Relaxed structures: I-42m Ag2BaGeS4(001) on Fm-3m RbBr(100)

1 cell of Ag2BaGeS4(001) on 2 of RbBr(100), with [010] along [001]; the film is strained by +0.7% and +0.7% in the plane and −0.7% along its normal. The learned potential PET-MAD placed the film on the substrate, for up to three pairs of terminations. DFT then relaxed up to 6 Å on each side of the interface, with the rest of the substrate held and the rest of the film rigid, and the same atoms of each slab alone.

The interface (12 Ag, 6 Ba, 12 Br, 6 Ge, 12 Rb and 24 S atoms), relaxed in r2SCAN+rVV10:
72
Lattice="4.8483 4.8483 0 -4.8483 4.8483 0 0 0 56" pbc="T T F"
Rb -2.424 2.425 6.697
Rb 2.424 2.424 6.697
Br -0.001 4.847 6.696
Br 4.847 4.847 6.696
Br 2.419 2.424 10.119
Rb -4.837 4.857 10.111
Rb 0.011 4.857 10.111
Br 2.419 7.272 10.119
Br 0 0 13.55
Rb -2.424 2.424 13.55
Rb 2.424 2.424 13.55
Br 0 4.848 13.55
Rb 0 0 16.979
Br -2.424 2.424 16.979
Br 2.424 2.424 16.979
Rb 0 4.848 16.979
Br -0.024 4.781 20.378
Br -4.809 4.884 20.386
Rb 2.381 7.224 20.431
Rb -2.364 7.289 20.475
Rb -0.1 4.653 23.73
Rb -4.729 4.954 23.75
Br 2.249 7.106 23.923
Br -2.227 7.348 24.09
Ag 2.315 4.688 26.813
S -0.195 0.38 26.948
S -0.039 4.198 26.934
Ge -0.117 2.293 28.069
Ba -0.114 7.133 28.191
S -1.945 2.336 29.355
S 1.717 2.256 29.351
Ag 2.312 4.72 29.965
Ag -2.539 4.722 30.198
S -0.101 5.307 30.859
S -0.125 8.974 30.855
Ba -0.111 2.293 32.103
Ge -0.113 7.142 32.1
S -1.948 7.145 33.352
S 1.721 7.138 33.351
Ag -2.534 4.718 34.087
Ag 2.315 4.718 34.089
S -0.11 0.455 34.827
S -0.107 4.13 34.825
Ge -0.113 2.294 36.072
Ba -0.111 7.141 36.075
S -1.948 2.296 37.323
S 1.721 2.29 37.323
Ag -2.534 4.718 38.061
Ag 2.314 4.718 38.059
S -0.11 5.304 38.799
S -0.107 8.978 38.796
Ba -0.111 2.293 40.046
Ge -0.113 7.142 40.043
S -1.948 7.145 41.295
S 1.721 7.138 41.294
Ag -2.534 4.718 42.031
Ag 2.315 4.718 42.033
S -0.11 0.455 42.77
S -0.107 4.13 42.768
Ge -0.113 2.294 44.015
Ba -0.111 7.141 44.018
S -1.957 2.314 45.242
S 1.729 2.28 45.245
Ag 2.307 4.724 45.999
Ag -2.537 4.724 46.104
S -0.061 5.324 46.806
S -0.166 8.967 46.786
Ba -0.116 2.294 47.867
Ge -0.115 7.153 48.111
Ag -2.542 4.731 49.174
S -2.003 7.048 49.28
S 1.776 7.265 49.271

The strained slab of I-42m Ag2BaGeS4(001) alone (12 Ag, 6 Ba, 6 Ge and 24 S atoms), relaxed in r2SCAN+rVV10:
48
Lattice="4.8483 4.8483 0 -4.8483 4.8483 0 0 0 35.84" pbc="T T F"
S -0.22 0.399 6.707
S -0.002 4.179 6.699
Ag 2.314 4.712 6.805
Ge -0.113 2.292 7.868
Ba -0.113 7.138 8.109
S 1.709 2.242 9.183
S -1.933 2.345 9.186
Ag 2.312 4.72 9.874
Ag -2.537 4.72 9.979
S -0.096 5.298 10.736
S -0.127 8.986 10.733
Ba -0.11 2.294 11.964
Ge -0.112 7.143 11.961
S -1.947 7.146 13.213
S 1.722 7.14 13.212
Ag -2.533 4.719 13.948
Ag 2.316 4.719 13.95
S -0.109 0.456 14.688
S -0.106 4.131 14.686
Ge -0.112 2.295 15.933
Ba -0.11 7.142 15.936
S -1.947 2.297 17.184
S 1.722 2.291 17.183
Ag -2.533 4.719 17.922
Ag 2.315 4.719 17.92
S -0.109 5.305 18.66
S -0.106 8.979 18.657
Ba -0.11 2.294 19.907
Ge -0.112 7.143 19.904
S -1.947 7.146 21.156
S 1.722 7.14 21.155
Ag -2.533 4.719 21.892
Ag 2.316 4.719 21.894
S -0.109 0.456 22.631
S -0.106 4.131 22.629
Ge -0.112 2.295 23.876
Ba -0.11 7.142 23.879
S -1.956 2.315 25.103
S 1.73 2.281 25.106
Ag 2.308 4.725 25.86
Ag -2.535 4.725 25.965
S -0.165 8.968 26.647
S -0.06 5.325 26.666
Ba -0.115 2.295 27.728
Ge -0.114 7.154 27.971
Ag -2.542 4.732 29.035
S -2.002 7.049 29.141
S 1.777 7.266 29.132
